Relaxed structures: P42/nmc ZrO2(101) on P-3m1 SnS2(0001)

1 cell of ZrO2(101) on 2 of SnS2(0001), with [010] along [11-20]; the film is strained by +1.9% and +0.4% in the plane and −0.8% along its normal. The learned potential PET-MAD placed the film on the substrate, for up to three pairs of terminations. DFT then relaxed up to 6 Å on each side of the interface, with the rest of the substrate held and the rest of the film rigid, and the same atoms of each slab alone.

The interface (28 O, 16 S, 8 Sn and 14 Zr atoms), relaxed in r2SCAN+rVV10:
66
Lattice="3.6639 0 0 0 6.3461 0 0 0 56" pbc="T T F"
S 1.834 1.06 6.853
S 0.002 4.234 6.853
Sn 0.002 0.003 8.317
Sn 1.834 3.176 8.317
S 0 2.118 9.78
S 1.832 5.291 9.78
S 1.832 1.058 12.777
S 0 4.231 12.777
Sn 0 0 14.241
Sn 1.832 3.173 14.241
S 0 2.115 15.705
S 1.832 5.288 15.705
S 1.832 1.058 18.706
S 0 4.231 18.706
Sn 0 0 20.169
Sn 1.832 3.173 20.169
S 0 2.115 21.633
S 1.832 5.288 21.633
S 1.812 3.184 24.682
S 3.639 6.3 24.719
Sn 3.639 2.103 26.116
Sn 1.811 5.271 26.207
S 1.795 1.077 27.588
S 3.647 4.181 27.638
O 1.92 5.417 29.856
O 3.572 1.889 30.15
Zr 1.759 0.925 30.685
Zr 3.456 4.153 30.784
O 1.694 3.328 31.343
O 0.018 6.034 31.608
O 1.818 1.13 32.74
O 3.535 3.878 33.015
Zr 1.693 3.011 33.582
Zr 3.561 6.196 33.645
O 1.736 5.344 34.199
O 3.623 1.734 34.492
O 1.754 3.191 35.65
O 3.585 5.896 35.968
Zr 1.751 5.059 36.521
Zr 3.587 1.886 36.554
O 1.754 1.059 37.121
O 3.586 3.756 37.427
O 1.754 5.243 38.583
O 3.585 1.602 38.901
Zr 1.751 0.765 39.455
Zr 3.587 3.939 39.487
O 1.754 3.111 40.054
O 3.586 5.808 40.36
O 1.754 0.95 41.516
O 3.585 3.654 41.834
Zr 1.751 2.817 42.388
Zr 3.587 5.991 42.42
O 1.754 5.163 42.987
O 3.586 1.514 43.293
O 1.673 2.987 44.443
O 3.623 5.694 44.752
Zr 1.814 4.856 45.299
Zr 0.033 1.687 45.362
O 1.847 0.829 45.914
O 3.448 3.54 46.238
O 1.577 5.028 47.328
O 0.029 1.332 47.6
Zr 1.951 0.534 48.156
Zr 3.582 3.768 48.286
O 1.782 2.8 48.849
O 3.308 5.588 49.153

The strained slab of P42/nmc ZrO2(101) alone (28 O and 14 Zr atoms), relaxed in r2SCAN+rVV10:
42
Lattice="3.6639 0 0 0 6.3461 0 0 0 33.6" pbc="T T F"
O 1.992 5.426 7.138
O 3.563 1.884 7.431
Zr 1.766 0.903 7.992
Zr 3.412 4.142 8.119
O 1.663 3.334 8.675
O 0.053 6.018 8.933
O 1.847 1.128 10.047
O 3.51 3.868 10.347
Zr 1.665 2.998 10.907
Zr 3.544 6.182 10.969
O 1.724 5.337 11.521
O 3.635 1.717 11.815
O 1.749 3.178 12.974
O 3.58 5.882 13.293
Zr 1.747 5.046 13.846
Zr 3.582 1.873 13.879
O 1.749 1.045 14.445
O 3.581 3.742 14.752
O 1.749 5.23 15.908
O 3.58 1.589 16.226
Zr 1.747 0.752 16.779
Zr 3.582 3.925 16.812
O 1.749 3.098 17.379
O 3.581 5.795 17.685
O 1.749 0.936 18.841
O 3.58 3.641 19.159
Zr 1.747 2.804 19.712
Zr 3.582 5.978 19.745
O 1.749 5.15 20.312
O 3.581 1.501 20.618
O 1.669 2.973 21.768
O 3.619 5.68 22.077
Zr 1.809 4.843 22.624
Zr 0.028 1.674 22.686
O 1.842 0.815 23.239
O 3.444 3.526 23.563
O 1.573 5.015 24.653
O 0.024 1.319 24.925
Zr 1.946 0.52 25.48
Zr 3.577 3.754 25.611
O 1.778 2.786 26.174
O 3.303 5.574 26.478
